Relaxed structures from a DFT study of an adlayer of CH3 on Al/Rh-terminated RhAl(110)

They can include metastable forms and reference structures, such as a clean host or a free molecule. Learned potentials proposed many of the starting structures, and made any amorphous part.

A slab (Al32C12H36Rh32), relaxed in rev-vdW-DF2 with the first 32 atoms held:
112
Lattice="10.3569 0 0 -3.4523 9.7646 0 0 0 22.5" pbc="T T F"
Rh 0.863 1.221 6
Al 3.452 1.221 6
Rh 6.042 1.221 6
Al 8.631 1.221 6
Al 0 3.662 6
Rh 2.589 3.662 6
Al 5.178 3.662 6
Rh 7.768 3.662 6
Rh -0.863 6.103 6
Al 1.726 6.103 6
Rh 4.315 6.103 6
Al 6.905 6.103 6
Al -1.726 8.544 6
Rh 0.863 8.544 6
Al 3.452 8.544 6
Rh 6.042 8.544 6
Al 0 0 8.114
Rh 2.589 0 8.114
Al 5.178 0 8.114
Rh 7.768 0 8.114
Rh -0.863 2.441 8.114
Al 1.726 2.441 8.114
Rh 4.315 2.441 8.114
Al 6.905 2.441 8.114
Al -1.726 4.882 8.114
Rh 0.863 4.882 8.114
Al 3.452 4.882 8.114
Rh 6.042 4.882 8.114
Rh -2.589 7.324 8.114
Al 0 7.324 8.114
Rh 2.589 7.324 8.114
Al 5.179 7.324 8.114
Rh 0.88 1.196 10.185
Al 3.455 1.225 10.239
Rh 6.067 1.211 10.224
Al -0.002 3.656 10.239
Rh 2.573 3.685 10.185
Rh 7.744 3.67 10.224
Rh -0.846 6.078 10.185
Al 1.729 6.107 10.239
Rh 4.341 6.094 10.224
Al -1.728 8.539 10.239
Rh 0.847 8.568 10.185
Rh 6.017 8.552 10.224
Al 8.628 1.215 10.28
Al 5.182 3.666 10.28
Al 6.902 6.097 10.28
Al 3.456 8.548 10.28
Al 1.727 2.44 12.246
Al 0.001 7.323 12.246
Al 0.03 0.014 12.295
Rh 4.27 2.429 12.32
Al 6.906 2.44 12.349
Rh -0.816 2.451 12.32
Al -1.697 4.897 12.294
Al 3.424 4.866 12.295
Rh -2.542 7.334 12.32
Rh 2.544 7.311 12.32
Al 5.179 7.322 12.349
Al 1.698 9.749 12.295
Rh 0.864 4.881 12.385
Rh -0.862 9.764 12.386
Rh 6.042 4.881 12.488
Rh 4.316 9.763 12.488
C 1.368 0.426 14.127
C 2.086 4.452 14.126
C -0.358 5.308 14.126
C 0.361 9.335 14.126
H 0.271 0.419 14.209
H 6.177 1.715 14.191
H 7.633 3.162 14.192
H 3.183 4.461 14.21
H -1.456 5.302 14.208
H 4.453 6.599 14.192
H 5.908 8.046 14.192
H 1.458 9.342 14.209
C 6.93 0.926 14.252
C 6.881 3.952 14.252
C 5.204 5.809 14.252
C 5.155 8.835 14.252
H 1.62 1.415 14.52
C 4.119 2.425 14.492
C -0.665 2.453 14.491
H 1.836 3.461 14.518
H -0.106 6.297 14.52
C -2.39 7.336 14.491
C 2.393 7.306 14.491
H 0.109 8.345 14.519
H 6.427 0.14 14.825
H 3.118 2.173 14.85
H 0.336 2.704 14.85
H 7.384 4.739 14.824
H 4.701 5.022 14.824
H 1.392 7.055 14.85
H -1.389 7.587 14.849
H 5.657 9.623 14.825
H 3.493 0.304 14.858
H 7.739 1.289 14.883
H 9.459 1.478 14.926
H 4.351 3.401 14.926
H 6.071 3.591 14.883
H -0.039 4.574 14.857
H 1.765 5.185 14.858
H 6.014 6.17 14.884
H 7.734 6.361 14.926
H 2.626 8.281 14.926
H 4.346 8.473 14.883
H -1.764 9.456 14.858
H 4.785 1.715 14.988
H 9.026 3.164 14.988
H 3.059 6.595 14.987
H 7.301 8.047 14.987

A slab (Al32C12H36Rh32), relaxed in rev-vdW-DF2 with the first 32 atoms held:
112
Lattice="10.3569 0 0 -3.4523 9.7646 0 0 0 22.5" pbc="T T F"
Rh 0.863 1.221 6
Al 3.452 1.221 6
Rh 6.042 1.221 6
Al 8.631 1.221 6
Al 0 3.662 6
Rh 2.589 3.662 6
Al 5.178 3.662 6
Rh 7.768 3.662 6
Rh -0.863 6.103 6
Al 1.726 6.103 6
Rh 4.315 6.103 6
Al 6.905 6.103 6
Al -1.726 8.544 6
Rh 0.863 8.544 6
Al 3.452 8.544 6
Rh 6.042 8.544 6
Al 0 0 8.114
Rh 2.589 0 8.114
Al 5.178 0 8.114
Rh 7.768 0 8.114
Rh -0.863 2.441 8.114
Al 1.726 2.441 8.114
Rh 4.315 2.441 8.114
Al 6.905 2.441 8.114
Al -1.726 4.882 8.114
Rh 0.863 4.882 8.114
Al 3.452 4.882 8.114
Rh 6.042 4.882 8.114
Rh -2.589 7.324 8.114
Al 0 7.324 8.114
Rh 2.589 7.324 8.114
Al 5.179 7.324 8.114
Rh 7.75 3.672 10.124
Rh 0.865 1.211 10.207
Rh 6.004 1.223 10.2
Al 8.616 1.206 10.207
Al 0 3.684 10.193
Rh 2.619 3.654 10.193
Al 5.179 3.66 10.237
Rh -0.874 6.133 10.212
Rh 4.307 6.115 10.229
Rh 6.077 8.515 10.196
Al 3.422 1.205 10.316
Al 1.731 6.113 10.282
Al 6.916 6.104 10.251
Rh 0.843 8.544 10.299
Al 3.444 8.531 10.28
Al -1.716 8.571 10.328
Rh 9.456 2.496 12.198
Al 5.18 0.045 12.295
Rh 7.816 0.014 12.291
Al 10.321 0.012 12.288
Al 6.928 2.442 12.263
Al 1.692 2.504 12.251
Rh 0.825 4.834 12.309
Rh 6.094 4.828 12.303
Al 8.617 4.834 12.285
Al 3.449 4.865 12.31
Al 5.214 7.335 12.318
Rh 4.336 2.481 12.395
Rh -2.561 7.287 12.428
Al -0.014 7.283 12.371
Rh 2.604 7.285 12.489
Rh 2.42 0.207 12.751
C 5.479 1.591 14.02
H 10.054 0.797 14.082
C 3.516 3.489 14.137
H 0.519 8.351 14.119
H 5.668 0.517 14.185
C 0.796 0.759 14.224
H 6.489 1.966 14.23
C 8.819 3.074 14.177
H 2.969 4.44 14.183
H 4.567 6.091 14.227
C -1.38 6.869 14.222
C 6.544 7.595 14.161
C 1.488 7.846 14.212
H 5.483 7.867 14.192
H -0.327 6.588 14.299
C 3.647 6.666 14.299
C 7.927 0.082 14.469
H 8.85 4.128 14.467
C 0.834 4.625 14.474
C 6.29 4.614 14.464
H 1.011 1.775 14.576
H 7.854 2.741 14.554
H 2.784 2.795 14.559
H -1.877 6.004 14.672
H 7.003 8.444 14.66
H -0.77 2.582 14.782
H 0.967 3.597 14.826
H 4.332 3.601 14.845
H 6.203 3.591 14.828
H 6.652 6.728 14.803
H 2.103 8.556 14.779
C 3.128 0.239 14.859
H 7.898 1.095 14.867
H 4.884 1.895 14.88
H -0.09 4.969 14.938
H 7.236 4.982 14.864
H 1.63 5.212 14.94
H 2.969 6.068 14.911
H 1.347 6.988 14.873
H 3.848 7.566 14.883
H -1.536 7.715 14.891
H 3.611 9.322 14.895
H 5.35 9.4 14.946
H 5.509 5.17 14.995
H 0.947 0.091 15.073
H 4.181 0.133 15.082
H 2.808 1.191 15.295
H -0.834 9.208 15.417

A slab (Al32C13H39Rh32), relaxed in rev-vdW-DF2 with the first 32 atoms held:
116
Lattice="10.3569 0 0 -3.4523 9.7646 0 0 0 22.5" pbc="T T F"
Rh 0.863 1.221 6
Al 3.452 1.221 6
Rh 6.042 1.221 6
Al 8.631 1.221 6
Al 0 3.662 6
Rh 2.589 3.662 6
Al 5.178 3.662 6
Rh 7.768 3.662 6
Rh -0.863 6.103 6
Al 1.726 6.103 6
Rh 4.315 6.103 6
Al 6.905 6.103 6
Al -1.726 8.544 6
Rh 0.863 8.544 6
Al 3.452 8.544 6
Rh 6.042 8.544 6
Al 0 0 8.114
Rh 2.589 0 8.114
Al 5.178 0 8.114
Rh 7.768 0 8.114
Rh -0.863 2.441 8.114
Al 1.726 2.441 8.114
Rh 4.315 2.441 8.114
Al 6.905 2.441 8.114
Al -1.726 4.882 8.114
Rh 0.863 4.882 8.114
Al 3.452 4.882 8.114
Rh 6.042 4.882 8.114
Rh -2.589 7.324 8.114
Al 0 7.324 8.114
Rh 2.589 7.324 8.114
Al 5.179 7.324 8.114
Rh 4.314 6.099 10.137
Rh 6.072 1.196 10.188
Rh 2.588 3.642 10.178
Rh 7.743 3.673 10.208
Rh -0.9 6.115 10.166
Al 1.766 6.063 10.24
Rh 0.896 8.515 10.234
Rh 6.05 8.575 10.157
Rh 0.872 1.23 10.282
Al 3.478 1.204 10.26
Al 8.655 1.249 10.279
Al -0.022 3.658 10.255
Al 5.13 3.702 10.273
Al 6.835 6.145 10.26
Al -1.707 8.539 10.273
Al 3.517 8.496 10.289
Al 6.857 2.492 12.235
Rh 0.896 4.864 12.219
Al 6.92 9.669 12.224
Al 1.774 2.447 12.284
Rh 4.339 2.457 12.313
Al 8.564 4.97 12.258
Rh 2.777 7.104 12.346
Al 0.033 7.258 12.307
Rh 7.693 7.313 12.33
Al 1.848 9.744 12.303
Rh 4.394 9.744 12.321
Rh 5.812 5.063 12.37
Rh -0.739 9.709 12.425
Rh 9.415 2.657 12.59
Al 3.246 4.631 13.381
Al 5.12 7.233 13.62
C 9.289 0.101 14.028
H 1.106 1.636 13.98
H 6.81 3.08 13.982
C -0.127 5.641 13.989
C 6.642 0.151 14.098
C 1.966 0.974 14.111
C 7.914 3.056 14.096
H 0.015 0.226 14.176
H 0.922 8.115 14.198
C 0.079 8.805 14.223
H -1.132 5.279 14.255
H 2.125 9.723 14.302
C 4.704 2.205 14.414
H -0.156 6.67 14.36
H 8.858 0.944 14.545
H 8.033 4.051 14.53
C 5.836 5.032 14.523
C 2.558 6.978 14.465
C 7.689 7.428 14.458
H 6.835 1.101 14.579
H 2.725 1.541 14.64
H 0.564 5.117 14.644
C -0.053 2.926 14.653
H 0.98 3.254 14.706
H 1.629 6.492 14.726
H 5.652 8.993 14.654
H 3.693 9.15 14.668
H 1.594 0.235 14.836
H 4.405 1.221 14.752
H 5.696 2.342 14.841
H 5.601 4.028 14.849
H -0.749 8.336 14.751
H -2.491 8.449 14.803
H 8.092 2.349 14.912
H 4.069 2.916 14.925
H 6.827 5.298 14.892
H -1.886 6.787 14.874
H 2.539 7.974 14.898
H 0.406 9.603 14.895
H 3.304 6.445 15.05
H 6.807 7.111 15.004
H 5.143 5.636 15.111
H -0.153 1.991 15.217
H -0.639 3.674 15.181
C 2.81 4.318 15.432
H 2.553 3.287 15.716
H 1.974 4.931 15.793
C 4.958 7.661 15.83
H 3.663 4.59 16.077
H 4.178 8.381 16.117
H 5.887 8.042 16.285
H 4.711 6.75 16.403

A slab (Al32C13H39Rh32), relaxed in rev-vdW-DF2 with the first 32 atoms held:
116
Lattice="10.3569 0 0 -3.4523 9.7646 0 0 0 22.5" pbc="T T F"
Rh 0.863 1.221 6
Al 3.452 1.221 6
Rh 6.042 1.221 6
Al 8.631 1.221 6
Al 0 3.662 6
Rh 2.589 3.662 6
Al 5.178 3.662 6
Rh 7.768 3.662 6
Rh -0.863 6.103 6
Al 1.726 6.103 6
Rh 4.315 6.103 6
Al 6.905 6.103 6
Al -1.726 8.544 6
Rh 0.863 8.544 6
Al 3.452 8.544 6
Rh 6.042 8.544 6
Al 0 0 8.114
Rh 2.589 0 8.114
Al 5.178 0 8.114
Rh 7.768 0 8.114
Rh -0.863 2.441 8.114
Al 1.726 2.441 8.114
Rh 4.315 2.441 8.114
Al 6.905 2.441 8.114
Al -1.726 4.882 8.114
Rh 0.863 4.882 8.114
Al 3.452 4.882 8.114
Rh 6.042 4.882 8.114
Rh -2.589 7.324 8.114
Al 0 7.324 8.114
Rh 2.589 7.324 8.114
Al 5.179 7.324 8.114
Rh -0.894 6.102 10.14
Rh 4.337 6.093 10.143
Rh 6.072 1.194 10.189
Rh 2.586 3.65 10.191
Al 0.006 3.679 10.211
Rh 7.737 3.664 10.188
Rh 6.036 8.562 10.173
Rh 0.878 1.22 10.261
Al 3.46 1.208 10.274
Al 8.642 1.223 10.265
Al 5.128 3.687 10.258
Al 1.803 6.113 10.269
Al 6.85 6.135 10.256
Al -1.716 8.539 10.27
Rh 0.87 8.538 10.25
Al 3.502 8.478 10.384
Rh 0.908 4.922 12.205
Al 8.554 4.923 12.248
Al 6.937 9.661 12.2
Al 5.272 0.112 12.275
Al 1.768 2.412 12.296
Rh 4.316 2.49 12.335
Al 6.885 2.494 12.26
Rh -0.861 2.592 12.334
Rh 5.915 4.958 12.346
Al -0.073 7.208 12.257
Rh 7.74 7.283 12.339
Rh 7.836 0.036 12.421
Rh 3.023 6.94 12.473
Rh -0.785 9.71 12.512
Al 3.24 4.599 13.474
H 1.706 8.41 13.51
Al 5.279 7.058 13.712
C 0.709 8.871 13.803
C 9.352 0.026 14.011
C 0.526 2.649 14.049
H -3.347 9.749 14.029
C 8.262 3.152 14.053
C 0.038 5.596 14.067
H 1.624 2.606 14.208
H 7.227 2.793 14.185
C 6.91 0.296 14.352
C 4.744 2.279 14.423
H 8.144 4.194 14.375
H -0.915 5.161 14.373
C -2.293 7.35 14.445
H 0.311 8.018 14.361
H 5.848 0.341 14.527
C 5.879 4.943 14.508
H -0.054 6.606 14.459
H 9.114 0.917 14.576
H 0.269 3.562 14.564
C 2.727 6.966 14.613
H 0.884 9.548 14.641
C 2.153 0.364 14.657
H 0.179 1.822 14.659
H 5.787 2.257 14.729
H 6.159 3.928 14.739
H 0.808 5.144 14.685
H -1.303 7.724 14.677
H 5.675 8.946 14.661
H 4.301 1.369 14.817
H 1.722 6.625 14.823
H 7.324 1.159 14.872
H 2.644 1.294 14.937
H 8.794 2.65 14.869
H 7.402 8.062 14.93
H 3.826 9.191 14.879
H 1.129 0.441 15.015
H 4.303 3.087 14.989
H 4.935 5.064 15.05
H 6.596 5.583 15.023
H 7.973 6.393 14.967
H 2.804 7.979 14.998
H 3.371 6.373 15.257
H -0.873 9.331 15.266
C 2.761 4.228 15.52
H 2.528 3.179 15.756
C 5.282 7.415 15.823
H 1.912 4.816 15.895
H 3.584 4.491 16.208
H 6.279 7.605 16.244
H 4.642 8.238 16.176
H 4.912 6.524 16.352

A slab (Al32C13H39Rh32), relaxed in rev-vdW-DF2 with the first 32 atoms held:
116
Lattice="10.3569 0 0 -3.4523 9.7646 0 0 0 22.5" pbc="T T F"
Rh 0.863 1.221 6
Al 3.452 1.221 6
Rh 6.042 1.221 6
Al 8.631 1.221 6
Al 0 3.662 6
Rh 2.589 3.662 6
Al 5.178 3.662 6
Rh 7.768 3.662 6
Rh -0.863 6.103 6
Al 1.726 6.103 6
Rh 4.315 6.103 6
Al 6.905 6.103 6
Al -1.726 8.544 6
Rh 0.863 8.544 6
Al 3.452 8.544 6
Rh 6.042 8.544 6
Al 0 0 8.114
Rh 2.589 0 8.114
Al 5.178 0 8.114
Rh 7.768 0 8.114
Rh -0.863 2.441 8.114
Al 1.726 2.441 8.114
Rh 4.315 2.441 8.114
Al 6.905 2.441 8.114
Al -1.726 4.882 8.114
Rh 0.863 4.882 8.114
Al 3.452 4.882 8.114
Rh 6.042 4.882 8.114
Rh -2.589 7.324 8.114
Al 0 7.324 8.114
Rh 2.589 7.324 8.114
Al 5.179 7.324 8.114
Rh 6.034 1.218 10.186
Rh 2.622 3.65 10.195
Al -0.028 3.668 10.216
Rh 7.753 3.661 10.204
Rh -0.92 6.142 10.163
Al 1.747 6.09 10.195
Rh 4.318 6.073 10.15
Rh 0.873 8.55 10.194
Al 3.508 8.492 10.2
Rh 6.069 8.565 10.163
Rh 0.885 1.199 10.254
Al 3.47 1.204 10.288
Al 8.686 1.215 10.273
Al 5.138 3.653 10.345
Al 6.83 6.148 10.265
Al -1.74 8.569 10.327
Al 1.672 2.551 12.128
Al 6.956 2.372 12.238
Rh 0.895 4.922 12.171
Al 8.563 4.971 12.242
Rh 2.723 7.176 12.226
Rh 4.414 9.621 12.2
Al 0.042 7.279 12.307
Rh 5.919 4.984 12.361
Rh 7.649 7.374 12.352
Al 1.913 9.644 12.368
Rh 4.414 2.286 12.529
Rh -0.821 2.543 12.454
Rh -0.715 9.598 12.527
Al 3.404 4.833 13.219
Al 6.733 9.693 13.18
Al 5.097 7.252 13.466
H 1.794 1.124 13.596
C 2.72 1.815 13.729
H 2.242 2.785 13.943
H 7.017 2.949 13.972
C 8.125 2.911 14.017
C -0.069 5.66 13.973
C 6.956 0.117 14.11
C 2.152 7.374 14.247
H -1.025 5.191 14.255
H -0.241 6.708 14.255
C 0.231 2.903 14.404
H 1.028 3.636 14.39
H 1.269 7.974 14.41
H 2.459 9.66 14.387
H 7.152 1.081 14.544
H 8.274 3.886 14.483
C 6.13 4.923 14.481
C 7.714 7.308 14.469
C 5.001 2.125 14.649
C -0.384 9.087 14.639
H 2.999 1.558 14.744
H 0.651 5.306 14.71
H 1.973 6.41 14.686
H 4.08 9.163 14.678
H 0.601 1.981 14.828
H 8.373 2.155 14.759
H 5.852 3.945 14.835
H 7.144 5.15 14.794
H -1.972 6.529 14.825
H 2.943 7.836 14.809
H 6.765 7.102 14.94
H -2.317 8.251 14.87
H 4.734 1.15 15.048
H 6.031 2.273 14.956
H 5.492 5.603 15.034
H -0.427 8.064 15.01
H 0.552 9.516 15.002
H -0.496 3.314 15.102
H -1.203 9.608 15.137
C 10.039 0.136 15.217
H 4.402 2.87 15.157
C 3.046 4.506 15.271
H 9.291 0.893 15.483
H 2.669 3.517 15.56
C 4.764 7.334 15.625
H 6.243 8.964 15.649
H 2.346 5.205 15.75
H 0.592 0.4 15.779
H 3.983 4.628 15.829
H 4.019 6.58 15.893
H 4.384 8.273 16.051
H 5.65 7.103 16.235

A slab (Al32C13H39Rh32), relaxed in rev-vdW-DF2 with the first 32 atoms held:
116
Lattice="10.3569 0 0 -3.4523 9.7646 0 0 0 22.5" pbc="T T F"
Rh 0.863 1.221 6
Al 3.452 1.221 6
Rh 6.042 1.221 6
Al 8.631 1.221 6
Al 0 3.662 6
Rh 2.589 3.662 6
Al 5.178 3.662 6
Rh 7.768 3.662 6
Rh -0.863 6.103 6
Al 1.726 6.103 6
Rh 4.315 6.103 6
Al 6.905 6.103 6
Al -1.726 8.544 6
Rh 0.863 8.544 6
Al 3.452 8.544 6
Rh 6.042 8.544 6
Al 0 0 8.114
Rh 2.589 0 8.114
Al 5.178 0 8.114
Rh 7.768 0 8.114
Rh -0.863 2.441 8.114
Al 1.726 2.441 8.114
Rh 4.315 2.441 8.114
Al 6.905 2.441 8.114
Al -1.726 4.882 8.114
Rh 0.863 4.882 8.114
Al 3.452 4.882 8.114
Rh 6.042 4.882 8.114
Rh -2.589 7.324 8.114
Al 0 7.324 8.114
Rh 2.589 7.324 8.114
Al 5.179 7.324 8.114
Rh 4.314 6.099 10.137
Rh 6.073 1.195 10.189
Rh 2.588 3.641 10.177
Rh 7.744 3.672 10.208
Rh -0.9 6.114 10.166
Al 1.766 6.062 10.24
Rh 0.895 8.515 10.234
Rh 6.05 8.574 10.157
Rh 0.872 1.229 10.282
Al 3.478 1.203 10.259
Al 8.655 1.248 10.279
Al -0.022 3.658 10.255
Al 5.13 3.701 10.274
Al 6.836 6.144 10.261
Al -1.708 8.538 10.273
Al 3.516 8.495 10.289
Al 6.856 2.491 12.235
Rh 0.895 4.863 12.219
Al 6.92 9.668 12.225
Al 1.774 2.446 12.283
Rh 4.338 2.455 12.313
Al 8.564 4.97 12.259
Rh 2.775 7.103 12.346
Al 0.033 7.257 12.306
Rh 7.693 7.313 12.331
Al 1.848 9.742 12.302
Rh 4.394 9.742 12.321
Rh 5.814 5.061 12.37
Rh -0.739 9.707 12.424
Rh 9.415 2.655 12.589
Al 3.245 4.629 13.382
Al 5.12 7.233 13.617
C 9.289 0.1 14.029
H 1.105 1.634 13.977
H 6.809 3.077 13.983
C -0.128 5.637 13.989
C 6.642 0.148 14.099
C 1.966 0.972 14.11
C 7.914 3.053 14.095
H 0.015 0.224 14.177
H 0.921 8.111 14.197
C 0.078 8.802 14.222
H -1.133 5.276 14.257
H 2.126 9.72 14.302
C 4.704 2.202 14.414
H -0.157 6.667 14.36
H 8.859 0.945 14.544
H 8.032 4.048 14.53
C 5.836 5.029 14.522
C 2.556 6.976 14.466
C 7.69 7.426 14.459
H 6.836 1.098 14.579
H 2.724 1.54 14.639
H 0.563 5.114 14.645
C -0.052 2.923 14.653
H 0.98 3.25 14.707
H 1.627 6.49 14.727
H 5.65 8.994 14.656
H 3.693 9.147 14.668
H 1.594 0.234 14.835
H 4.404 1.218 14.751
H 5.695 2.337 14.841
H 5.6 4.024 14.848
H -0.749 8.335 14.75
H -2.494 8.447 14.805
H 8.092 2.347 14.912
H 4.07 2.913 14.926
H 6.826 5.294 14.893
H -1.883 6.787 14.875
H 2.538 7.972 14.899
H 0.408 9.601 14.893
H 3.303 6.442 15.048
H 6.809 7.104 15.003
H 5.142 5.634 15.108
H -0.153 1.988 15.217
H -0.64 3.671 15.18
C 2.811 4.316 15.433
H 2.554 3.284 15.717
H 1.974 4.928 15.795
C 4.958 7.657 15.826
H 3.663 4.588 16.078
H 4.178 8.376 16.114
H 5.887 8.038 16.281
H 4.712 6.746 16.398
